Relaxed structures from a DFT study of the reaction N-H* + N-SiCl3* → (N)2SiCl2* + HCl (later ligand exchange; following N-H* + SiCl4 → N-SiCl3* + HCl; the grafted Si is bonded to one NH of the surface) on β-Si3N4(0001) with 6.0 NH2 and 6.0 NH per nm²

They can include metastable forms and reference structures, such as a clean host or a free molecule. Learned potentials proposed many of the starting structures, and made any amorphous part.

A slab (Cl3H44N69Si46), relaxed in r2SCAN+rVV10 with the first 60 atoms held:
162
Lattice="13.1581 0 0 -6.5791 11.3953 0 0 0 25" pbc="T T F"
H 10.907 0.976 6
H 6.859 1.361 6
H 1.971 1.461 6
H 4.328 4.775 6
H 0.28 5.159 6
H 8.55 5.26 6
H -2.251 8.573 6
H 6.859 8.958 6
H 1.971 9.058 6
H 4.546 1.866 6.36
H -0.657 2.727 6.36
H 9.269 3.005 6.359
H -2.033 5.664 6.36
H 5.922 6.525 6.36
H 2.689 6.803 6.359
H 4.546 9.463 6.36
H -0.657 10.323 6.36
H -3.89 10.602 6.359
N 8.772 0 7.197
Si 10.487 0.212 7.197
Si 7.731 1.379 7.197
Si 1.52 2.207 7.197
N -0.203 2.392 7.197
N 4.609 2.426 7.197
N 8.752 2.779 7.197
N 2.193 3.798 7.197
Si 3.908 4.011 7.197
Si 1.152 5.177 7.197
Si 8.099 6.006 7.197
N -1.97 6.225 7.197
N 6.376 6.191 7.197
N 2.173 6.577 7.197
N -4.386 7.597 7.197
Si -2.672 7.809 7.197
Si 7.731 8.975 7.197
Si 1.52 9.804 7.197
N -0.203 9.989 7.197
N 4.609 10.023 7.197
N -4.406 10.375 7.197
N 4.386 0 8.649
N 10.985 1.02 8.649
N 1.97 1.372 8.649
N 6.783 1.406 8.649
Si 5.059 1.591 8.649
Si -1.152 2.42 8.649
Si 9.251 3.586 8.649
N -2.193 3.799 8.649
N 4.406 4.818 8.649
N 0.203 5.205 8.649
N 8.549 5.171 8.649
Si -1.52 5.389 8.649
Si 5.427 6.218 8.649
Si 2.672 7.384 8.649
N 4.386 7.597 8.649
N -2.173 8.617 8.649
N 1.97 8.969 8.649
N 6.782 9.003 8.649
Si 5.059 9.188 8.649
Si -1.152 10.017 8.649
Si -3.908 11.183 8.649
Si 10.492 0.201 10.103
Si 7.738 1.391 10.104
Si 1.505 2.207 10.102
N -0.22 2.391 10.094
N 4.619 2.414 10.095
N 8.761 2.791 10.094
N 2.192 3.799 10.13
Si 3.914 3.998 10.101
Si 1.158 5.188 10.101
Si 8.087 6.007 10.102
N -1.962 6.212 10.094
N 6.361 6.191 10.093
N 2.183 6.589 10.093
N -4.386 7.598 10.131
Si -2.665 7.798 10.103
Si 7.739 8.987 10.103
Si 1.504 9.803 10.102
N -0.22 9.988 10.095
N 4.615 10.009 10.096
N -4.399 10.39 10.094
N 2.192 11.392 10.138
Si 2.676 7.397 11.548
N 4.383 0.003 11.645
N 10.987 1.002 11.557
N 1.951 1.378 11.556
N 6.797 1.42 11.558
Si 5.078 1.587 11.556
Si -1.164 2.409 11.557
Si 9.247 3.602 11.556
N -2.192 3.799 11.646
N 4.41 4.803 11.554
N 0.216 5.227 11.556
N 8.532 5.175 11.555
Si -1.507 5.387 11.556
Si 5.421 6.205 11.555
N 4.391 7.598 11.649
N -2.167 8.6 11.558
N 1.944 8.966 11.562
N 6.796 9.017 11.557
Si 5.078 9.187 11.557
Si -1.169 10.009 11.555
Si -3.914 11.2 11.556
N -0.153 2.429 12.933
N 4.565 2.452 12.936
N 8.756 2.723 12.934
N 6.425 6.218 12.936
N -2.021 6.253 12.936
N 2.203 6.509 12.943
N -0.164 10.038 12.936
N 4.558 10.057 12.935
N -4.407 10.325 12.938
Si 10.476 0.238 13.029
Si 7.718 1.371 13.03
Si 1.539 2.209 13.02
Si 3.902 4.02 13.017
Si 1.141 5.153 13.018
Si 8.12 6.007 13.021
Si -2.682 7.827 13.024
Si 7.724 8.961 13.023
Si 1.524 9.824 13.01
N 8.769 -0.001 13.208
N 2.197 3.8 13.178
N -4.387 7.598 13.183
H 4.16 1.82 13.626
H 9.509 2.683 13.622
H -0.495 3.101 13.62
H -2.433 5.62 13.621
H 3.013 6.357 13.553
H 6.083 6.894 13.618
H -3.652 10.282 13.623
H -0.507 10.714 13.618
H 4.246 9.425 13.666
H 1.888 7.847 14.073
N 10.918 1.159 14.415
N 6.716 1.312 14.425
N 2.101 1.382 14.427
N 4.33 4.943 14.412
N 0.14 5.101 14.42
N 8.681 5.175 14.425
N -2.243 8.731 14.427
N 1.963 8.84 14.377
N 6.722 8.891 14.43
H 11.897 1.372 14.539
H -0.528 5.851 14.532
H 1.791 0.431 14.568
H 6.057 2.058 14.582
H 8.372 4.225 14.57
H 5.305 5.154 14.566
H -1.27 8.951 14.576
H 6.096 9.662 14.613
H 10.499 0.84 15.277
H 7.157 1.002 15.28
H 2.047 1.918 15.282
H 3.86 4.686 15.269
H 0.648 4.947 15.28
H 8.648 5.711 15.281
H -2.686 8.433 15.285
H 7.204 8.613 15.274
Si 2.037 9.024 16.024
Cl 3.746 9.951 16.686
Cl 0.488 10.114 16.813
Cl 2.006 7.18 16.913

A slab (Cl3H44N69Si46), relaxed in r2SCAN+rVV10 with the first 60 atoms held:
162
Lattice="13.1581 0 0 -6.5791 11.3953 0 0 0 25" pbc="T T F"
H 10.907 0.976 6
H 6.859 1.361 6
H 1.971 1.461 6
H 4.328 4.775 6
H 0.28 5.159 6
H 8.55 5.26 6
H -2.251 8.573 6
H 6.859 8.958 6
H 1.971 9.058 6
H 4.546 1.866 6.36
H -0.657 2.727 6.36
H 9.269 3.005 6.359
H -2.033 5.664 6.36
H 5.922 6.525 6.36
H 2.689 6.803 6.359
H 4.546 9.463 6.36
H -0.657 10.323 6.36
H -3.89 10.602 6.359
N 8.772 0 7.197
Si 10.487 0.212 7.197
Si 7.731 1.379 7.197
Si 1.52 2.207 7.197
N -0.203 2.392 7.197
N 4.609 2.426 7.197
N 8.752 2.779 7.197
N 2.193 3.798 7.197
Si 3.908 4.011 7.197
Si 1.152 5.177 7.197
Si 8.099 6.006 7.197
N -1.97 6.225 7.197
N 6.376 6.191 7.197
N 2.173 6.577 7.197
N -4.386 7.597 7.197
Si -2.672 7.809 7.197
Si 7.731 8.975 7.197
Si 1.52 9.804 7.197
N -0.203 9.989 7.197
N 4.609 10.023 7.197
N -4.406 10.375 7.197
N 4.386 0 8.649
N 10.985 1.02 8.649
N 1.97 1.372 8.649
N 6.783 1.406 8.649
Si 5.059 1.591 8.649
Si -1.152 2.42 8.649
Si 9.251 3.586 8.649
N -2.193 3.799 8.649
N 4.406 4.818 8.649
N 0.203 5.205 8.649
N 8.549 5.171 8.649
Si -1.52 5.389 8.649
Si 5.427 6.218 8.649
Si 2.672 7.384 8.649
N 4.386 7.597 8.649
N -2.173 8.617 8.649
N 1.97 8.969 8.649
N 6.782 9.003 8.649
Si 5.059 9.188 8.649
Si -1.152 10.017 8.649
Si -3.908 11.183 8.649
Si 10.492 0.201 10.103
Si 7.738 1.391 10.103
Si 1.505 2.208 10.102
N -0.22 2.392 10.096
N 4.618 2.414 10.094
N 8.762 2.791 10.094
N 2.192 3.799 10.13
Si 3.914 3.998 10.101
Si 1.158 5.188 10.102
Si 8.087 6.006 10.102
N -1.961 6.212 10.094
N 6.361 6.19 10.093
N 2.182 6.59 10.094
N -4.385 7.597 10.13
Si -2.665 7.797 10.103
Si 7.74 8.987 10.102
Si 1.504 9.803 10.103
N -0.22 9.988 10.094
N 4.616 10.009 10.096
N -4.4 10.39 10.094
N 2.192 11.392 10.134
Si 2.675 7.399 11.548
N 4.382 0.003 11.641
N 10.989 1 11.559
N 1.95 1.378 11.556
N 6.796 1.423 11.555
Si 5.077 1.587 11.554
Si -1.164 2.407 11.558
Si 9.247 3.602 11.557
N -2.192 3.798 11.648
N 4.41 4.802 11.555
N 0.217 5.227 11.558
N 8.532 5.175 11.556
Si -1.506 5.386 11.557
Si 5.421 6.204 11.555
N 4.39 7.597 11.648
N -2.168 8.6 11.556
N 1.942 8.967 11.566
N 6.798 9.017 11.556
Si 5.08 9.184 11.555
Si -1.171 10.009 11.552
Si -3.915 11.201 11.555
N -0.157 2.424 12.938
N 4.563 2.45 12.936
N 8.754 2.725 12.937
N 6.425 6.219 12.937
N -2.017 6.253 12.936
N 2.203 6.514 12.946
N -0.168 10.039 12.932
N 4.559 10.051 12.933
N -4.404 10.325 12.937
Si 10.476 0.231 13.028
Si 7.717 1.37 13.026
Si 1.537 2.209 13.022
Si 3.901 4.018 13.017
Si 1.142 5.155 13.021
Si 8.12 6.007 13.021
Si -2.68 7.826 13.023
Si 7.727 8.962 13.021
Si 1.519 9.832 13.011
N 8.769 0.003 13.189
N 2.195 3.8 13.178
N -4.385 7.598 13.181
H 4.154 1.817 13.623
H 9.504 2.689 13.627
H -0.503 3.088 13.629
H -2.422 5.621 13.626
H 3.014 6.361 13.555
H 6.084 6.898 13.617
H -3.65 10.285 13.622
H -0.515 10.711 13.616
H 4.25 9.414 13.661
H 1.874 7.869 14.068
N 10.918 1.122 14.433
N 6.715 1.298 14.423
N 2.101 1.382 14.428
N 4.328 4.94 14.412
N 0.148 5.109 14.429
N 8.68 5.177 14.427
N -2.238 8.727 14.428
N 1.948 8.86 14.388
N 6.731 8.892 14.429
H 1.792 0.431 14.57
H 11.895 1.329 14.578
H 6.052 2.043 14.578
H 8.364 4.23 14.575
H 5.301 5.165 14.559
H -0.507 5.867 14.556
H -1.256 8.913 14.576
H 6.1 9.657 14.615
H 10.465 0.823 15.286
H 7.175 1.011 15.274
H 2.051 1.918 15.282
H 3.871 4.674 15.272
H 0.653 4.928 15.286
H 8.648 5.716 15.281
H -2.675 8.412 15.283
H 7.206 8.602 15.272
Si 2.134 8.951 16.033
Cl 3.923 8.154 16.636
Cl 2.074 10.864 16.763
Cl 0.688 7.89 17.031

A slab (Cl3H44N69Si46), relaxed in r2SCAN+rVV10 with the first 60 atoms held:
162
Lattice="13.1581 0 0 -6.5791 11.3953 0 0 0 25" pbc="T T F"
H 10.907 0.976 6
H 6.859 1.361 6
H 1.971 1.461 6
H 4.328 4.775 6
H 0.28 5.159 6
H 8.55 5.26 6
H -2.251 8.573 6
H 6.859 8.958 6
H 1.971 9.058 6
H 4.546 1.866 6.36
H -0.657 2.727 6.36
H 9.269 3.005 6.359
H -2.033 5.664 6.36
H 5.922 6.525 6.36
H 2.689 6.803 6.359
H 4.546 9.463 6.36
H -0.657 10.323 6.36
H -3.89 10.602 6.359
N 8.772 0 7.197
Si 10.487 0.212 7.197
Si 7.731 1.379 7.197
Si 1.52 2.207 7.197
N -0.203 2.392 7.197
N 4.609 2.426 7.197
N 8.752 2.779 7.197
N 2.193 3.798 7.197
Si 3.908 4.011 7.197
Si 1.152 5.177 7.197
Si 8.099 6.006 7.197
N -1.97 6.225 7.197
N 6.376 6.191 7.197
N 2.173 6.577 7.197
N -4.386 7.597 7.197
Si -2.672 7.809 7.197
Si 7.731 8.975 7.197
Si 1.52 9.804 7.197
N -0.203 9.989 7.197
N 4.609 10.023 7.197
N -4.406 10.375 7.197
N 4.386 0 8.649
N 10.985 1.02 8.649
N 1.97 1.372 8.649
N 6.783 1.406 8.649
Si 5.059 1.591 8.649
Si -1.152 2.42 8.649
Si 9.251 3.586 8.649
N -2.193 3.799 8.649
N 4.406 4.818 8.649
N 0.203 5.205 8.649
N 8.549 5.171 8.649
Si -1.52 5.389 8.649
Si 5.427 6.218 8.649
Si 2.672 7.384 8.649
N 4.386 7.597 8.649
N -2.173 8.617 8.649
N 1.97 8.969 8.649
N 6.782 9.003 8.649
Si 5.059 9.188 8.649
Si -1.152 10.017 8.649
Si -3.908 11.183 8.649
Si 10.492 0.201 10.103
Si 7.738 1.391 10.103
Si 1.505 2.208 10.102
N -0.22 2.392 10.095
N 4.618 2.414 10.094
N 8.761 2.791 10.094
N 2.192 3.799 10.13
Si 3.914 3.998 10.101
Si 1.158 5.188 10.102
Si 8.087 6.006 10.102
N -1.961 6.212 10.095
N 6.361 6.19 10.093
N 2.182 6.59 10.094
N -4.386 7.597 10.129
Si -2.665 7.797 10.102
Si 7.739 8.987 10.102
Si 1.504 9.803 10.103
N -0.22 9.988 10.095
N 4.615 10.009 10.096
N -4.4 10.39 10.094
N 2.192 11.392 10.134
Si 2.676 7.399 11.547
N 4.381 0.003 11.642
N 10.988 1 11.559
N 1.95 1.379 11.557
N 6.796 1.422 11.556
Si 5.077 1.587 11.554
Si -1.164 2.408 11.558
Si 9.247 3.602 11.557
N -2.192 3.799 11.648
N 4.411 4.801 11.555
N 0.218 5.228 11.559
N 8.532 5.175 11.556
Si -1.505 5.387 11.558
Si 5.421 6.203 11.555
N 4.391 7.597 11.647
N -2.169 8.6 11.556
N 1.942 8.967 11.565
N 6.797 9.017 11.556
Si 5.08 9.184 11.554
Si -1.171 10.009 11.552
Si -3.916 11.201 11.556
N -0.156 2.425 12.937
N 4.565 2.45 12.937
N 8.753 2.725 12.937
N 6.425 6.218 12.937
N -2.016 6.254 12.937
N 2.206 6.514 12.946
N -0.168 10.038 12.933
N 4.558 10.05 12.933
N -4.407 10.326 12.938
Si 10.476 0.231 13.027
Si 7.717 1.37 13.027
Si 1.537 2.21 13.022
Si 3.902 4.018 13.017
Si 1.143 5.156 13.022
Si 8.12 6.007 13.021
Si -2.681 7.827 13.023
Si 7.725 8.962 13.022
Si 1.519 9.831 13.011
N 8.769 0.002 13.188
N 2.196 3.8 13.178
N -4.386 7.598 13.181
H 4.158 1.817 13.625
H 9.502 2.69 13.628
H -0.504 3.086 13.631
H -2.419 5.623 13.628
H 3.018 6.359 13.552
H 6.083 6.895 13.618
H -3.653 10.286 13.624
H -0.517 10.708 13.618
H 4.241 9.414 13.658
H 1.889 7.868 14.057
N 10.919 1.124 14.431
N 6.719 1.296 14.427
N 2.101 1.384 14.429
N 4.33 4.939 14.412
N 0.152 5.114 14.431
N 8.679 5.178 14.428
N -2.242 8.729 14.428
N 1.955 8.858 14.384
N 6.727 8.891 14.43
H 1.79 0.435 14.576
H 11.897 1.328 14.575
H 6.059 2.041 14.59
H 8.363 4.232 14.58
H 5.301 5.163 14.565
H -0.504 5.872 14.56
H -1.261 8.91 14.585
H 6.099 9.659 14.615
H 10.469 0.82 15.284
H 7.185 1.007 15.275
H 2.06 1.923 15.282
H 3.862 4.685 15.271
H 0.658 4.935 15.288
H 8.652 5.719 15.281
H -2.687 8.418 15.281
H 7.204 8.604 15.273
Si 2.075 8.934 16.037
Cl 3.765 7.98 16.695
Cl 2.146 10.847 16.764
Cl 0.51 8.006 16.99

A slab (Cl3H44N69Si46), relaxed in r2SCAN+rVV10 with the first 60 atoms held:
162
Lattice="13.1581 0 0 -6.5791 11.3953 0 0 0 25" pbc="T T F"
H 10.907 0.976 6
H 6.859 1.361 6
H 1.971 1.461 6
H 4.328 4.775 6
H 0.28 5.159 6
H 8.55 5.26 6
H -2.251 8.573 6
H 6.859 8.958 6
H 1.971 9.058 6
H 4.546 1.866 6.36
H -0.657 2.727 6.36
H 9.268 3.005 6.359
H -2.033 5.664 6.36
H 5.922 6.525 6.36
H 2.69 6.803 6.359
H 4.546 9.463 6.36
H -0.657 10.323 6.36
H -3.89 10.602 6.359
N 8.772 0 7.197
Si 10.487 0.212 7.197
Si 7.731 1.378 7.197
Si 1.52 2.207 7.197
N -0.203 2.392 7.197
N 4.609 2.426 7.197
N 8.752 2.779 7.197
N 2.193 3.798 7.197
Si 3.908 4.011 7.197
Si 1.152 5.177 7.197
Si 8.099 6.006 7.197
N -1.97 6.225 7.197
N 6.376 6.19 7.197
N 2.173 6.577 7.197
N -4.386 7.597 7.197
Si -2.672 7.809 7.197
Si 7.731 8.975 7.197
Si 1.52 9.804 7.197
N -0.203 9.989 7.197
N 4.609 10.023 7.197
N -4.406 10.375 7.197
N 4.386 0 8.649
N 10.985 1.02 8.649
N 1.97 1.372 8.649
N 6.782 1.406 8.649
Si 5.059 1.591 8.649
Si -1.152 2.42 8.649
Si 9.251 3.586 8.649
N -2.193 3.798 8.649
N 4.406 4.818 8.649
N 0.203 5.205 8.649
N 8.549 5.171 8.649
Si -1.52 5.39 8.649
Si 5.427 6.218 8.649
Si 2.672 7.384 8.649
N 4.386 7.597 8.649
N -2.173 8.617 8.649
N 1.97 8.969 8.649
N 6.782 9.003 8.649
Si 5.059 9.188 8.649
Si -1.152 10.017 8.649
Si -3.908 11.183 8.649
Si 10.492 0.201 10.103
Si 7.738 1.391 10.104
Si 1.505 2.207 10.102
N -0.22 2.391 10.095
N 4.619 2.414 10.095
N 8.761 2.791 10.094
N 2.192 3.799 10.131
Si 3.914 3.998 10.101
Si 1.158 5.188 10.101
Si 8.087 6.007 10.102
N -1.962 6.213 10.094
N 6.361 6.19 10.093
N 2.183 6.589 10.094
N -4.386 7.598 10.131
Si -2.665 7.798 10.103
Si 7.738 8.988 10.103
Si 1.503 9.803 10.102
N -0.22 9.988 10.096
N 4.615 10.009 10.097
N -4.4 10.39 10.095
N 2.192 11.392 10.137
Si 2.676 7.397 11.548
N 4.383 0.003 11.645
N 10.986 1.002 11.558
N 1.952 1.378 11.556
N 6.797 1.419 11.558
Si 5.078 1.587 11.557
Si -1.164 2.409 11.557
Si 9.247 3.602 11.556
N -2.193 3.8 11.647
N 4.41 4.803 11.555
N 0.216 5.227 11.556
N 8.532 5.175 11.555
Si -1.507 5.388 11.557
Si 5.421 6.205 11.555
N -2.168 8.601 11.558
N 1.944 8.966 11.563
N 6.796 9.017 11.558
Si 5.078 9.187 11.557
Si -1.169 10.009 11.555
Si -3.915 11.2 11.557
N 4.391 7.598 11.65
N -0.153 2.428 12.933
N 4.566 2.453 12.937
N 8.755 2.724 12.935
N 6.425 6.217 12.937
N -2.019 6.254 12.936
N 2.203 6.509 12.944
N -0.164 10.037 12.936
N 4.558 10.058 12.935
N -4.408 10.325 12.939
Si 10.476 0.238 13.03
Si 7.718 1.371 13.031
Si 1.539 2.209 13.021
Si 3.902 4.02 13.017
Si 1.141 5.153 13.018
Si 8.12 6.007 13.021
Si -2.682 7.828 13.025
Si 7.723 8.961 13.023
Si 1.524 9.824 13.01
N 8.769 -0.001 13.208
N 2.197 3.8 13.178
N -4.387 7.598 13.183
H 4.163 1.821 13.627
H 9.506 2.686 13.623
H -0.496 3.098 13.621
H -2.429 5.621 13.623
H 3.012 6.357 13.554
H 6.082 6.892 13.62
H -3.654 10.284 13.624
H -0.509 10.71 13.62
H 4.25 9.426 13.668
H 1.889 7.847 14.072
N 10.916 1.16 14.416
N 6.717 1.311 14.427
N 2.1 1.382 14.428
N 4.329 4.943 14.413
N 0.14 5.1 14.421
N 8.681 5.176 14.426
N -2.245 8.731 14.428
N 1.963 8.839 14.377
N 6.723 8.891 14.431
H 11.896 1.369 14.543
H -0.523 5.853 14.539
H 1.789 0.432 14.57
H 6.061 2.059 14.588
H 8.37 4.227 14.575
H 5.304 5.152 14.57
H -1.271 8.948 14.584
H 6.099 9.663 14.618
H 10.494 0.842 15.277
H 7.158 0.998 15.28
H 2.048 1.92 15.282
H 3.856 4.688 15.268
H 0.65 4.939 15.28
H 8.653 5.714 15.281
H -2.694 8.438 15.284
H 7.203 8.606 15.273
Si 2.037 9.022 16.024
Cl 3.743 9.955 16.688
Cl 0.484 10.107 16.815
Cl 2.012 7.177 16.912

A slab (Cl2H43N69Si46), relaxed in r2SCAN+rVV10 with the first 60 atoms held:
160
Lattice="13.1581 0 0 -6.5791 11.3953 0 0 0 25" pbc="T T F"
H 10.907 0.976 6
H 6.859 1.361 6
H 1.971 1.461 6
H 4.328 4.775 6
H 0.28 5.159 6
H 8.55 5.26 6
H -2.251 8.573 6
H 6.859 8.958 6
H 1.971 9.058 6
H 4.546 1.866 6.36
H -0.657 2.727 6.36
H 9.268 3.005 6.359
H -2.033 5.664 6.36
H 5.922 6.525 6.36
H 2.69 6.803 6.359
H 4.546 9.463 6.36
H -0.657 10.323 6.36
H -3.89 10.602 6.359
N 8.772 0 7.197
Si 10.487 0.212 7.197
Si 7.731 1.378 7.197
Si 1.52 2.207 7.197
N -0.203 2.392 7.197
N 4.609 2.426 7.197
N 8.752 2.779 7.197
N 2.193 3.798 7.197
Si 3.908 4.011 7.197
Si 1.152 5.177 7.197
Si 8.099 6.006 7.197
N -1.97 6.225 7.197
N 6.376 6.19 7.197
N 2.173 6.577 7.197
N -4.386 7.597 7.197
Si -2.672 7.809 7.197
Si 7.731 8.975 7.197
Si 1.52 9.804 7.197
N -0.203 9.989 7.197
N 4.609 10.023 7.197
N -4.406 10.375 7.197
N 4.386 0 8.649
N 10.985 1.02 8.649
N 1.97 1.372 8.649
N 6.782 1.406 8.649
Si 5.059 1.591 8.649
Si -1.152 2.42 8.649
Si 9.251 3.586 8.649
N -2.193 3.798 8.649
N 4.406 4.818 8.649
N 0.203 5.205 8.649
N 8.549 5.171 8.649
Si -1.52 5.39 8.649
Si 5.427 6.218 8.649
Si 2.672 7.384 8.649
N 4.386 7.597 8.649
N -2.173 8.617 8.649
N 1.97 8.969 8.649
N 6.782 9.003 8.649
Si 5.059 9.188 8.649
Si -1.152 10.017 8.649
Si -3.908 11.183 8.649
Si 10.492 0.2 10.101
Si 7.743 1.393 10.099
Si 1.506 2.213 10.095
N -0.219 2.394 10.09
N 4.621 2.425 10.083
N 8.765 2.794 10.095
N 2.191 3.804 10.117
Si 3.91 4.004 10.108
Si 1.16 5.19 10.099
Si 8.082 6.009 10.102
N -1.959 6.213 10.092
N 6.352 6.19 10.104
N 2.188 6.594 10.131
N 8.77 7.597 10.122
Si -2.668 7.796 10.1
Si 7.736 8.986 10.107
Si 1.505 9.803 10.098
N -0.216 9.982 10.089
N 4.616 10.006 10.102
N -4.406 10.39 10.086
N 2.193 11.39 10.128
N 10.974 1.014 11.549
N 1.964 1.39 11.54
N 6.8 1.427 11.546
Si 5.08 1.578 11.526
N -2.169 8.599 11.549
Si -1.177 10.006 11.539
Si -3.907 11.214 11.531
N 4.388 0.001 11.602
Si -1.16 2.406 11.552
Si 9.252 3.613 11.554
N -2.184 3.804 11.648
N 4.378 4.812 11.577
N 0.228 5.235 11.552
N 8.537 5.184 11.553
Si -1.501 5.393 11.556
Si 5.407 6.2 11.568
Si 2.659 7.406 11.603
N 1.943 8.977 11.569
N 6.801 9.008 11.57
Si 5.086 9.19 11.567
N 4.377 7.6 11.686
N -0.151 2.386 12.925
N 4.56 2.426 12.891
N 8.745 2.753 12.938
N 6.423 6.19 12.942
N -2.019 6.264 12.929
N -0.178 10.048 12.918
N 4.581 10.086 12.933
N -4.393 10.35 12.903
Si 10.471 0.251 13.02
Si 7.709 1.398 13.02
Si 1.545 2.205 13.012
Si 3.907 3.985 13.045
Si 1.117 5.14 13.031
Si 8.123 6.016 13.019
Si -2.682 7.838 13.022
Si 7.755 8.992 13.037
Si 1.505 9.863 12.989
N 2.115 6.602 13.109
N 8.762 0.033 13.176
N 2.192 3.814 13.157
N -4.387 7.604 13.168
H 4.235 1.802 13.625
H 9.49 2.72 13.632
H -0.49 3.07 13.604
H -2.442 5.63 13.606
H -3.691 10.383 13.639
H -0.547 10.687 13.619
H 6 6.724 13.693
H 4.385 9.478 13.719
N 0.024 4.939 14.342
N 10.904 1.14 14.432
N 6.716 1.33 14.43
N 2.11 1.404 14.426
N 8.686 5.203 14.434
N -2.241 8.73 14.426
N 1.954 9.011 14.424
H -0.626 5.688 14.527
H 11.88 1.34 14.595
H 6.074 2.09 14.607
H 8.359 4.266 14.617
N 4.432 4.544 14.568
Si 2.417 7.411 14.577
H -1.265 8.877 14.631
N 6.975 9.123 14.552
H 1.76 0.486 14.658
H 5.363 4.913 14.677
H 6.217 9.772 14.688
H 2.228 1.983 15.244
H 0.47 4.644 15.198
H 3.794 4.969 15.219
H 6.892 8.325 15.157
H 2.215 9.625 15.185
H 10.422 0.887 15.282
H 7.201 1.06 15.274
H 8.719 5.763 15.273
Cl 4.383 7.566 15.298
H -2.772 8.519 15.259
Cl 1.598 6.612 16.307

A slab (Cl2H43N69Si46), relaxed in r2SCAN+rVV10 with the first 60 atoms held:
160
Lattice="13.1581 0 0 -6.5791 11.3953 0 0 0 25" pbc="T T F"
H 10.907 0.976 6
H 6.859 1.361 6
H 1.971 1.461 6
H 4.328 4.775 6
H 0.28 5.159 6
H 8.55 5.26 6
H -2.251 8.573 6
H 6.859 8.958 6
H 1.971 9.058 6
H 4.546 1.866 6.36
H -0.657 2.727 6.36
H 9.268 3.005 6.359
H -2.033 5.664 6.36
H 5.922 6.525 6.36
H 2.69 6.803 6.359
H 4.546 9.463 6.36
H -0.657 10.323 6.36
H -3.89 10.602 6.359
N 8.772 0 7.197
Si 10.487 0.212 7.197
Si 7.731 1.378 7.197
Si 1.52 2.207 7.197
N -0.203 2.392 7.197
N 4.609 2.426 7.197
N 8.752 2.779 7.197
N 2.193 3.798 7.197
Si 3.908 4.011 7.197
Si 1.152 5.177 7.197
Si 8.099 6.006 7.197
N -1.97 6.225 7.197
N 6.376 6.19 7.197
N 2.173 6.577 7.197
N -4.386 7.597 7.197
Si -2.672 7.809 7.197
Si 7.731 8.975 7.197
Si 1.52 9.804 7.197
N -0.203 9.989 7.197
N 4.609 10.023 7.197
N -4.406 10.375 7.197
N 4.386 0 8.649
N 10.985 1.02 8.649
N 1.97 1.372 8.649
N 6.782 1.406 8.649
Si 5.059 1.591 8.649
Si -1.152 2.42 8.649
Si 9.251 3.586 8.649
N -2.193 3.798 8.649
N 4.406 4.818 8.649
N 0.203 5.205 8.649
N 8.549 5.171 8.649
Si -1.52 5.39 8.649
Si 5.427 6.218 8.649
Si 2.672 7.384 8.649
N 4.386 7.597 8.649
N -2.173 8.617 8.649
N 1.97 8.969 8.649
N 6.782 9.003 8.649
Si 5.059 9.188 8.649
Si -1.152 10.017 8.649
Si -3.908 11.183 8.649
Si 10.492 0.2 10.101
Si 7.743 1.393 10.099
Si 1.506 2.212 10.096
N -0.218 2.394 10.09
N 4.621 2.425 10.083
N 8.764 2.794 10.095
N 2.192 3.803 10.119
Si 3.911 4.005 10.109
Si 1.161 5.19 10.1
Si 8.08 6.009 10.103
N -1.959 6.212 10.093
N 6.351 6.191 10.105
N 2.188 6.595 10.133
N 8.77 7.597 10.125
Si -2.667 7.795 10.1
Si 7.737 8.987 10.104
Si 1.505 9.803 10.098
N -0.215 9.983 10.088
N 4.614 10.006 10.101
N -4.405 10.389 10.087
N 2.192 11.391 10.128
N 10.974 1.013 11.549
N 1.962 1.386 11.541
N 6.8 1.428 11.546
Si 5.08 1.579 11.525
N -2.166 8.598 11.549
Si -1.175 10.007 11.537
Si -3.905 11.212 11.534
N 4.388 0 11.601
Si -1.16 2.405 11.551
Si 9.253 3.612 11.553
N -2.183 3.802 11.646
N 4.383 4.811 11.578
N 0.227 5.233 11.552
N 8.535 5.184 11.554
Si -1.5 5.39 11.556
Si 5.408 6.203 11.573
Si 2.656 7.406 11.608
N 1.942 8.979 11.569
N 6.799 9.012 11.564
Si 5.08 9.189 11.566
N 4.374 7.6 11.686
N -0.15 2.385 12.925
N 4.557 2.425 12.888
N 8.748 2.753 12.937
N 6.423 6.209 12.947
N -2.022 6.258 12.929
N -0.178 10.056 12.916
N 4.583 10.085 12.934
N -4.381 10.34 12.91
Si 10.473 0.25 13.021
Si 7.71 1.4 13.019
Si 1.547 2.208 13.011
Si 3.91 3.985 13.047
Si 1.117 5.14 13.032
Si 8.12 6.017 13.02
Si -2.678 7.833 13.019
Si 7.752 8.986 13.02
Si 1.505 9.865 12.989
N 2.105 6.606 13.115
N 8.763 0.035 13.175
N 2.194 3.815 13.158
N -4.382 7.606 13.177
H 4.24 1.802 13.626
H 9.494 2.717 13.629
H -0.487 3.075 13.6
H -2.451 5.625 13.603
H -3.652 10.339 13.621
H -0.541 10.706 13.61
H 6.051 6.829 13.662
H 4.41 9.476 13.726
N 0.02 4.926 14.339
N 10.907 1.138 14.433
N 6.715 1.337 14.428
N 2.113 1.405 14.423
N 8.688 5.195 14.431
N -2.226 8.728 14.425
N 1.949 9.018 14.424
H -0.632 5.673 14.526
N 6.84 9.008 14.468
H 1.785 0.476 14.636
H 11.881 1.348 14.592
H 6.079 2.103 14.604
H 8.355 4.255 14.59
N 4.451 4.542 14.565
H 5.362 4.971 14.628
Si 2.398 7.414 14.59
H -1.242 8.892 14.582
H 6.245 9.79 14.69
H 2.223 1.975 15.249
H 0.469 4.635 15.195
H 3.81 4.978 15.206
H 2.218 9.632 15.181
H 10.428 0.884 15.284
H 7.199 1.068 15.273
H 8.647 5.746 15.278
Cl 4.344 7.541 15.322
H -2.68 8.422 15.274
H 7.282 8.626 15.289
Cl 1.52 6.642 16.308
